Relaxed surfaces of Pt2Co2Pd (Cmmm)

Miller indices refer to the conventional cell with roughly a = 3.8 Å, b = 18.9 Å, c = 3.8 Å. A slab's termination, or an adsorbate's site, needn't be the most stable one. Unless it was free, the lattice is the bulk crystal's, which may come from another functional.

A (010) slab (4 Co, 2 Pd and 4 Pt atoms, net moment 10.7 μB), relaxed in r2SCAN:
10
Lattice="3.7904 0 0 0 3.8312 0 0 0 21.622" pbc="T T F"
Pd 0 0 7.127
Pt 1.895 1.916 7.223
Co 1.895 0 8.935
Co 0 1.916 8.937
Pt 0 0 10.811
Pt 1.895 1.916 10.811
Co 1.895 0 12.687
Co 0 1.916 12.685
Pt 1.895 1.916 14.399
Pd 0 0 14.495

A (010) slab with O added as an adsorbate (16 Co, 1 O, 8 Pd and 16 Pt atoms, net moment 42.5 μB), relaxed in r2SCAN with the first 24 atoms held:
41
Lattice="0 7.6624 0 -7.5808 -3.8312 0 0 0 21.622" pbc="T T F"
Pd -3.79 0 5.877
Pd 0 0 5.877
Pd -3.79 3.831 5.877
Pd 0 3.831 5.877
Pt -5.686 -1.916 5.973
Pt -5.686 1.916 5.973
Pt -1.895 1.916 5.973
Pt -1.895 5.747 5.973
Co -3.79 -1.916 7.687
Co -5.686 0 7.685
Co -1.895 0 7.685
Co -3.79 1.916 7.687
Co 0 1.916 7.687
Co -5.686 3.831 7.685
Co -1.895 3.831 7.685
Co 0 5.747 7.687
Pt -5.686 -1.916 9.561
Pt -3.79 0 9.561
Pt 0 0 9.561
Pt -5.686 1.916 9.561
Pt -1.895 1.916 9.561
Pt -3.79 3.831 9.561
Pt 0 3.831 9.561
Pt -1.895 5.747 9.561
Co -3.86 -1.916 11.45
Co -5.656 -0.011 11.432
Co -1.925 0.011 11.432
Co -3.72 1.916 11.45
Co 0 1.916 11.383
Co -5.656 3.842 11.432
Co -1.925 3.821 11.432
Co 0 5.747 11.418
Pt -5.654 1.916 13.113
Pt -1.926 5.747 13.113
Pt -5.739 -1.916 13.226
Pd -3.79 0 13.239
Pt -1.842 1.916 13.226
Pd -3.79 3.831 13.239
Pd 0 3.91 13.255
Pd 0 7.584 13.255
O 0 1.916 14.263
